Relaxed surfaces of Ba2Ti2Si3O12 (P213)

Miller indices refer to the conventional cell with roughly a = 9.9 Å. A slab's termination, or an adsorbate's site, needn't be the most stable one. Unless it was free, the lattice is the bulk crystal's, which may come from another functional.

A (110) slab (16 Ba, 96 O, 24 Si and 16 Ti atoms), relaxed in r2SCAN with the first 56 atoms held:
152
Lattice="9.9916 0 0 0 14.1303 0 0 0 29.55" pbc="T T F"
O 5.244 2.489 12.179
O 0.248 8.108 12.278
Ti 3.604 3.533 12.431
O 5.042 7.655 12.449
Si 1.292 9.367 12.36
O 0.476 12.926 12.44
O 1.997 4.641 12.609
O 2.712 8.659 12.673
O 9.516 5.51 12.79
Si 0.472 4.183 12.94
O 2.999 11.983 12.886
O 2.694 1.931 13.102
Ba 7.962 10.598 13.333
Si 4.524 11.653 13.344
O 6.506 0.445 13.484
O 0.734 10.382 13.502
O 8.04 7.577 13.833
O 4.803 10.138 13.838
Ba 9.305 0.97 13.995
Ba 7.026 4.194 13.995
Ti 4.137 8.279 13.995
Ti 1.392 12.162 13.995
O 4.261 4.026 14.21
O 3.486 6.555 14.44
O 0.193 3.69 14.454
O 1.951 13.969 14.507
Si 2.784 1.247 14.575
O 4.95 12.585 14.585
O 4.32 1.101 15.03
Ba 0.686 7.065 14.965
O 9.744 12.414 15.038
O 5.671 8.1 15.095
Ti 5.854 0 15.209
Si 3.704 5.168 15.225
Si 7.208 7.645 15.242
O 2.934 8.816 15.474
O 2.302 11.49 15.596
O 7.28 12.808 15.589
O 7.058 1.479 15.746
O 2.062 2.054 15.776
O 2.284 4.854 15.933
O 7.298 6.173 15.926
O 7.93 8.847 16.048
Ti 0.859 3.533 16.313
Si 2.212 10.018 16.28
Si 8.7 12.495 16.297
O 0.676 9.563 16.427
O 9.316 2.432 16.492
O 4.748 5.249 16.484
Ba 5.682 10.598 16.557
Si 7.78 2.286 16.947
O 9.945 5.078 16.937
O 6.947 3.694 17.015
O 8.481 11.108 17.082
O 5.188 13.973 17.068
O 9.257 13.637 17.312
O 3.705 13.428 7.03
Ba 2.345 5.601 7.33
O 4.786 6.631 7.265
Ba 1.307 13.353 7.362
O 0.036 5.583 7.994
O 1.541 10.883 8.009
O 3.12 3.414 8.137
O 5.525 0.986 8.355
O 7.334 5.568 8.413
Ti 6.068 6.914 8.368
Si 4.265 14.036 8.366
O 6.849 8.56 8.523
O 2.953 0.821 8.936
O 7.32 13.26 8.975
Si 8.88 5.502 9.079
O 8.986 9.946 9.135
Si 6.87 0.641 9.25
O 7.819 1.896 9.155
Si 2.479 2.442 9.228
O 0.865 2.284 9.315
Ti 0.608 10.72 9.42
Ba 5.703 3.657 9.551
O 4.63 12.955 9.562
Si 7.58 9.404 9.704
O 6.499 10.67 9.824
O 0.39 12.537 9.825
O 8.808 4.119 9.944
O 5.172 6.835 10.007
O 9.009 6.697 10.189
Ti 9.314 2.435 10.439
Ti 6.368 12.374 10.388
O 3.168 2.774 10.656
Ba 4.226 9.432 10.66
O 6.297 0.469 10.835
O 9.399 0.548 10.926
O 1.549 10.034 10.874
Si 9.524 13.111 11.116
O 7.66 8.79 11.199
Ba 2.814 0.008 11.448
O 8.12 12.32 11.355
Si 5.456 6.372 11.569
O 4.593 5.01 11.69
O 6.985 5.964 11.855
Ti 8.662 7.059 11.949
O 0.192 2.895 12.009
O 5.444 11.89 12.005
O 7.766 2.327 12.084
Si 6.448 1.422 12.195
Ba 4.429 2.545 17.344
Ti 6.4 5.533 17.549
Ti 9.103 9.423 17.578
O 2.977 10.173 17.691
O 9.819 7.503 17.874
Ba 1.82 12.947 17.872
Si 9.448 5.981 18.176
Ba 3.134 7.603 18.159
O 5.766 7.135 18.31
O 7.726 1.602 18.414
O 7.956 5.654 18.633
Si 5.42 13.545 18.608
O 7.552 9.099 18.667
O 4.393 12.283 18.805
O 0.48 0.875 19.142
O 0.104 9.944 19.095
O 6.9 13.105 19.054
O 2.088 2.979 19.18
O 5.653 4.484 19.193
Ti 8.71 14.066 19.211
O 4.973 9.354 19.262
O 4.808 0.736 19.4
Si 6.285 8.345 19.376
O 0.331 5.549 19.53
O 9.672 12.491 19.726
O 3.187 5.205 19.806
Ti 3.881 10.831 19.933
Si 1.314 1.81 20.101
O 2.007 11.283 20.244
Si 0.362 11.1 20.257
Ti 1.402 4.4 20.37
Si 4.649 4.577 20.418
Ba 7.627 2.897 20.57
O 8.259 0.503 20.826
O 2.739 7.734 20.784
O 6.769 7.849 20.795
Ba 9.224 8.152 20.902
O 0.405 2.938 20.954
O 2.374 1.066 21.065
Ti 4.253 1.249 21.104
O 4.68 3.119 21.118
Si 3.099 6.295 21.244
O 4.778 11.238 21.287
O 4.61 5.733 21.609
O 9.55 10.602 21.554
Ba 7.149 12.317 21.61
O 1.894 5.381 21.888
O 5.226 0.385 22.149
